Relaxed structures: Im-3m Mo(111) on Cmc21 Ca3Ti2O7(100)

5 cells of Mo(111) on 3 of Ca3Ti2O7(100), with [1-21] along [011]; the film is strained by +3.3% and −0.7% in the plane and −0.8% along its normal. The learned potential PET-MAD placed the film on the substrate, for up to three pairs of terminations. DFT then relaxed up to 6 Å on each side of the interface, with the rest of the substrate held and the rest of the film rigid, and the same atoms of each slab alone.

The interface (Ca36Mo65O84Ti24), relaxed in r2SCAN+rVV10:
209
Lattice="5.3996 5.4357 0 -10.7991 5.4357 0 0 0 43.2" pbc="T T F"
O -3.701 2.784 6.767
O 1.698 2.784 6.767
O -7.094 5.501 6.767
O -1.694 5.501 6.767
O 3.705 5.501 6.767
O -3.701 8.219 6.767
Ca -1.449 3.181 6.979
Ca -9.342 5.895 6.978
Ca -3.943 5.895 6.978
Ca 1.457 5.895 6.978
Ca -6.848 8.617 6.979
Ca -1.449 8.617 6.979
O -0.248 1.801 8.39
O -5.148 4.52 8.391
O 0.252 4.52 8.391
O -5.648 7.237 8.39
O -0.248 7.237 8.39
O -5.148 9.956 8.391
Ti -4.05 2.978 8.621
Ti 1.35 2.978 8.621
Ti -6.745 5.697 8.623
Ti -1.346 5.697 8.623
Ti 4.054 5.697 8.623
Ti -4.05 8.413 8.621
O -7.853 4.013 8.924
O -2.453 4.013 8.924
O 2.946 4.013 8.924
O -8.344 6.73 8.923
O -2.944 6.73 8.923
O 2.455 6.73 8.923
Ca -1.36 2.73 10.586
O -4.431 3.008 10.571
O 0.969 3.008 10.571
Ca -9.436 5.445 10.585
Ca -4.036 5.445 10.585
Ca 1.363 5.445 10.585
O -6.367 5.726 10.57
O -0.968 5.726 10.57
O 4.432 5.726 10.57
Ca -6.759 8.165 10.586
Ca -1.359 8.165 10.586
O -4.431 8.444 10.571
O -7.89 4.061 12.195
O -2.491 4.061 12.195
O 2.909 4.061 12.195
O -8.308 6.779 12.195
O -2.909 6.779 12.195
O 2.491 6.779 12.195
Ti -4.052 2.946 12.489
Ti 1.348 2.946 12.489
Ti -6.748 5.663 12.489
Ti -1.348 5.663 12.489
Ti 4.052 5.664 12.489
Ti -4.052 8.381 12.489
O -0.211 1.768 12.727
O -5.189 4.486 12.727
O 0.211 4.486 12.727
O -5.61 7.203 12.727
O -0.211 7.203 12.727
O -5.189 9.921 12.727
Ca -1.393 3.125 14.201
Ca -9.406 5.843 14.201
Ca -4.006 5.843 14.201
Ca 1.393 5.843 14.201
Ca -6.793 8.561 14.201
Ca -1.393 8.561 14.201
O -3.713 2.821 14.396
O 1.687 2.821 14.396
O -7.086 5.539 14.396
O -1.687 5.539 14.396
O 3.713 5.539 14.396
O -3.713 8.257 14.396
O -1.013 2.821 16.428
O -9.786 5.539 16.428
O -4.387 5.539 16.428
O 1.013 5.539 16.428
O -6.413 8.257 16.428
O -1.013 8.257 16.428
Ca -4.093 3.125 16.623
Ca 1.306 3.125 16.623
Ca -6.706 5.843 16.623
Ca -1.306 5.843 16.623
Ca 4.093 5.843 16.623
Ca -4.093 8.561 16.623
O -2.911 1.768 18.097
O -7.888 4.486 18.097
O -2.489 4.486 18.097
O 2.911 4.486 18.097
O -8.31 7.203 18.097
O -2.911 7.203 18.097
Ti -1.352 2.946 18.335
Ti -9.447 5.663 18.335
Ti -4.048 5.663 18.335
Ti 1.352 5.663 18.335
Ti -6.751 8.381 18.335
Ti -1.352 8.381 18.335
O -0.209 1.343 18.63
O -5.191 4.061 18.63
O 0.209 4.061 18.63
O -5.609 6.779 18.63
O -0.209 6.779 18.63
O -5.191 9.497 18.63
Ca -4.077 2.694 20.233
Ca -6.713 5.41 20.231
O -1.715 8.458 20.223
Ca 1.238 2.7 20.285
O -1.691 2.982 20.305
Ca -1.292 5.435 20.257
Ca 4.064 5.445 20.277
O -9.078 5.723 20.28
O 1.714 5.722 20.288
O -3.648 5.768 20.28
Ca -4.023 8.185 20.259
O -7.202 8.432 20.306
O -5.099 4.078 21.843
O -0.241 6.803 21.835
O -0.211 1.274 21.943
O 0.201 4.052 21.991
O -5.231 9.492 21.966
Ti -9.368 5.555 22.148
Ti -4.016 5.585 22.101
O -5.643 6.811 22.075
Ti -6.908 8.337 22.147
Ti -1.316 2.865 22.195
O -7.735 4.604 22.227
Ti 1.326 5.73 22.178
Ti -1.325 8.409 22.199
O -2.954 1.81 22.426
O -2.899 7.251 22.401
O -2.476 4.481 22.517
O 2.854 4.539 22.485
O -8.415 7.225 22.542
Ca -4.382 8.183 23.815
Ca 4.379 5.563 23.922
Ca -1.534 6.038 23.897
Ca -3.995 3.109 23.993
Ca 1.323 3.369 24.024
Ca -6.776 5.733 23.995
O -0.93 8.462 24.009
O -4.306 5.637 24.147
O 0.763 5.79 24.137
O -0.907 2.544 24.159
O -9.409 5.04 24.184
O -6.686 8.449 24.196
Mo -0.957 2.39 26.121
Mo -8.827 4.645 26.081
Mo -4.117 5.551 26.107
Mo 0.502 6.248 26.083
Mo -7.123 8.62 26.13
Mo -5.896 3.675 26.833
Mo 2.83 5.857 26.941
Mo -9.109 7.034 26.944
Mo -1.6 4.791 26.956
Mo -4.775 7.99 27.013
Mo -3.416 3.002 27.699
Mo 1.022 4.026 27.708
Mo -6.589 6.162 27.725
Mo -2.253 7.318 27.716
Mo -5.536 10.65 27.714
Mo -0.838 2.272 28.715
Mo -8.394 4.425 28.673
Mo -4.08 5.489 28.703
Mo 0.267 6.579 28.666
Mo -7.281 8.764 28.719
Mo -5.864 3.688 29.5
Mo -1.542 4.78 29.553
Mo 2.775 5.876 29.56
Mo -9.099 6.964 29.552
Mo -4.781 8.042 29.581
Mo -3.342 2.978 30.427
Mo 0.99 4.074 30.433
Mo -6.582 6.234 30.432
Mo -2.249 7.326 30.418
Mo -5.487 10.601 30.44
Mo -0.804 2.258 31.318
Mo -8.364 4.432 31.318
Mo -4.044 5.519 31.318
Mo 0.276 6.606 31.318
Mo -7.284 8.781 31.318
Mo -5.844 3.709 32.268
Mo -1.524 4.796 32.268
Mo 2.795 5.883 32.268
Mo -9.084 6.97 32.268
Mo -4.764 8.057 32.268
Mo -3.321 2.99 33.158
Mo 0.998 4.077 33.158
Mo -6.561 6.251 33.158
Mo -2.241 7.338 33.158
Mo -5.481 10.6 33.158
Mo -0.805 2.262 34.041
Mo -8.364 4.436 34.041
Mo -4.045 5.523 34.041
Mo 0.275 6.61 34.041
Mo -7.285 8.785 34.041
Mo -5.843 3.712 35.03
Mo -1.523 4.8 35.03
Mo 2.796 5.887 35.03
Mo -9.083 6.974 35.03
Mo -4.763 8.061 35.03
Mo -3.316 3.001 35.729
Mo 1.003 4.088 35.729
Mo -6.556 6.262 35.729
Mo -2.236 7.349 35.729
Mo -5.476 10.611 35.729
Mo -0.795 2.285 36.45
Mo -8.355 4.459 36.45
Mo -4.035 5.546 36.45
Mo 0.285 6.633 36.45
Mo -7.275 8.808 36.45

The strained slab of Im-3m Mo(111) alone (Mo65), relaxed in r2SCAN+rVV10:
65
Lattice="5.3996 5.4357 0 -10.7991 5.4357 0 0 0 24" pbc="T T F"
Mo -0.877 2.238 6.873
Mo -8.437 4.412 6.873
Mo -4.117 5.5 6.873
Mo 0.203 6.587 6.873
Mo -7.357 8.761 6.873
Mo -5.906 3.693 7.593
Mo -1.586 4.78 7.593
Mo 2.733 5.867 7.593
Mo -9.146 6.954 7.593
Mo -4.826 8.041 7.593
Mo -3.372 2.979 8.299
Mo 0.947 4.067 8.299
Mo -6.612 6.241 8.299
Mo -2.292 7.328 8.299
Mo -5.532 10.589 8.299
Mo -0.861 2.244 9.296
Mo -8.42 4.418 9.296
Mo -4.101 5.506 9.296
Mo 0.219 6.593 9.296
Mo -7.34 8.767 9.296
Mo -5.9 3.695 10.177
Mo -1.58 4.782 10.177
Mo 2.739 5.869 10.177
Mo -9.14 6.956 10.177
Mo -4.82 8.043 10.177
Mo -3.372 2.978 11.087
Mo 0.947 4.065 11.087
Mo -6.612 6.239 11.087
Mo -2.292 7.326 11.087
Mo -5.532 10.588 11.087
Mo -0.838 2.258 11.987
Mo -8.398 4.432 11.987
Mo -4.078 5.519 11.987
Mo 0.242 6.606 11.987
Mo -7.318 8.781 11.987
Mo -5.878 3.709 12.937
Mo -1.558 4.796 12.937
Mo 2.761 5.883 12.937
Mo -9.118 6.97 12.937
Mo -4.798 8.057 12.937
Mo -3.355 2.99 13.827
Mo 0.964 4.077 13.827
Mo -6.595 6.251 13.827
Mo -2.275 7.338 13.827
Mo -5.515 10.6 13.827
Mo -0.839 2.262 14.71
Mo -8.399 4.436 14.71
Mo -4.079 5.523 14.71
Mo 0.241 6.61 14.71
Mo -7.318 8.785 14.71
Mo -5.877 3.712 15.699
Mo -1.557 4.8 15.699
Mo 2.762 5.887 15.699
Mo -9.117 6.974 15.699
Mo -4.797 8.061 15.699
Mo -3.35 3.001 16.398
Mo 0.969 4.088 16.398
Mo -6.59 6.262 16.398
Mo -2.27 7.349 16.398
Mo -5.51 10.611 16.398
Mo -0.829 2.285 17.119
Mo -8.389 4.459 17.119
Mo -4.069 5.546 17.119
Mo 0.251 6.633 17.119
Mo -7.309 8.808 17.119
